Relaxed crystal structures

Na2Li2AgCl5 (Immm), relaxed in r2SCAN:
{"group": "Immm", "cell": {"a": 3.774, "b": 5.446, "c": 19.314}, "sites": [["Na", "4i", 0, 0, 0.3957], ["Li", "4i", 0, 0, 0.2043], ["Ag", "2a", 0, 0, 0], ["Cl", "2d", 0.5, 0, 0.5], ["Cl", "4j", 0.5, 0, 0.1083], ["Cl", "4j", 0.5, 0, 0.2918]]}

NaAgSc2Se4 (R-3m), relaxed in r2SCAN:
{"group": "R-3m", "cell": {"a": 3.928, "c": 40.404}, "sites": [["Na", "3a", 0, 0, 0], ["Ag", "3b", 0, 0, 0.5], ["Sc", "6c", 0, 0, 0.2482], ["Se", "6c", 0, 0, 0.3811], ["Se", "6c", 0, 0, 0.1227]]}

AcAgOSe (P4/nmm), relaxed in r2SCAN:
{"group": "P4/nmm", "origin": 2, "cell": {"a": 4.242, "c": 9.51}, "sites": [["Ac", "2c", 0.25, 0.25, 0.1343], ["Ag", "2b", 0.75, 0.25, 0.5], ["Se", "2c", 0.25, 0.25, 0.6877], ["O", "2a", 0.75, 0.25, 0]]}

AgThNTe (P4/nmm), relaxed in r2SCAN:
{"group": "P4/nmm", "origin": 2, "cell": {"a": 4.181, "c": 10.152}, "sites": [["Th", "2c", 0.25, 0.25, 0.11], ["Ag", "2b", 0.75, 0.25, 0.5], ["Te", "2c", 0.25, 0.25, 0.6988], ["N", "2a", 0.75, 0.25, 0]]}

AcAgO2 (R-3m), relaxed in r2SCAN:
{"group": "R-3m", "cell": {"a": 3.991, "c": 18.461}, "sites": [["Ag", "3a", 0, 0, 0], ["Ac", "3b", 0, 0, 0.5], ["O", "6c", 0, 0, 0.1102]]}

NaTh2AgSb2O2 (P-4m2), relaxed in r2SCAN:
{"group": "P-4m2", "cell": {"a": 4.16, "c": 9.856}, "sites": [["O", "1a", 0, 0, 0], ["O", "1b", 0.5, 0.5, 0], ["Na", "1c", 0.5, 0.5, 0.5], ["Ag", "1d", 0, 0, 0.5], ["Th", "2g", 0, 0.5, 0.1286], ["Sb", "2g", 0, 0.5, 0.711]]}

AgCuTh2N2Te2 (P-4m2), relaxed in r2SCAN:
{"group": "P-4m2", "cell": {"a": 4.158, "c": 9.86}, "sites": [["N", "1a", 0, 0, 0], ["N", "1b", 0.5, 0.5, 0], ["Cu", "1c", 0.5, 0.5, 0.5], ["Ag", "1d", 0, 0, 0.5], ["Th", "2g", 0, 0.5, 0.1141], ["Te", "2g", 0, 0.5, 0.688]]}

CuThNTe (P4/nmm), relaxed in r2SCAN:
{"group": "P4/nmm", "origin": 2, "cell": {"a": 4.135, "c": 9.507}, "sites": [["Cu", "2a", 0.75, 0.25, 0], ["Th", "2c", 0.25, 0.25, 0.3807], ["N", "2b", 0.75, 0.25, 0.5], ["Te", "2c", 0.25, 0.25, 0.826]]}

Ag2Th2N2TeSe (P4mm), relaxed in r2SCAN:
{"group": "P4mm", "cell": {"a": 4.138, "c": 9.846}, "sites": [["N", "2c", 0.5, 0, 0], ["Th", "1a", 0, 0, 0.1159], ["Th", "1b", 0.5, 0.5, 0.8854], ["Se", "1b", 0.5, 0.5, 0.2906], ["Ag", "2c", 0.5, 0, 0.4795], ["Te", "1a", 0, 0, 0.6861]]}

Ag2Th2N2TeSe (R3m), relaxed in r2SCAN:
{"group": "R3m", "cell": {"a": 4.164, "c": 34.304}, "sites": [["Se", "3a", 0, 0, 0.1024], ["Te", "3a", 0, 0, 0.8921], ["Ag", "3a", 0, 0, 0.184], ["Ag", "3a", 0, 0, 0.8056], ["Th", "3a", 0, 0, 0.3762], ["Th", "3a", 0, 0, 0.6265], ["N", "3a", 0, 0, 0.3085], ["N", "3a", 0, 0, 0.6937]]}

Ag2Th2N2TeSe (P4/nmm), relaxed in r2SCAN:
{"group": "P4/nmm", "origin": 2, "cell": {"a": 4.138, "c": 19.69}, "sites": [["Ag", "2a", 0.75, 0.25, 0], ["Ag", "2b", 0.75, 0.25, 0.5], ["N", "4f", 0.75, 0.25, 0.2396], ["Se", "2c", 0.25, 0.25, 0.0941], ["Th", "2c", 0.25, 0.25, 0.8181], ["Th", "2c", 0.25, 0.25, 0.2971], ["Te", "2c", 0.25, 0.25, 0.6036]]}
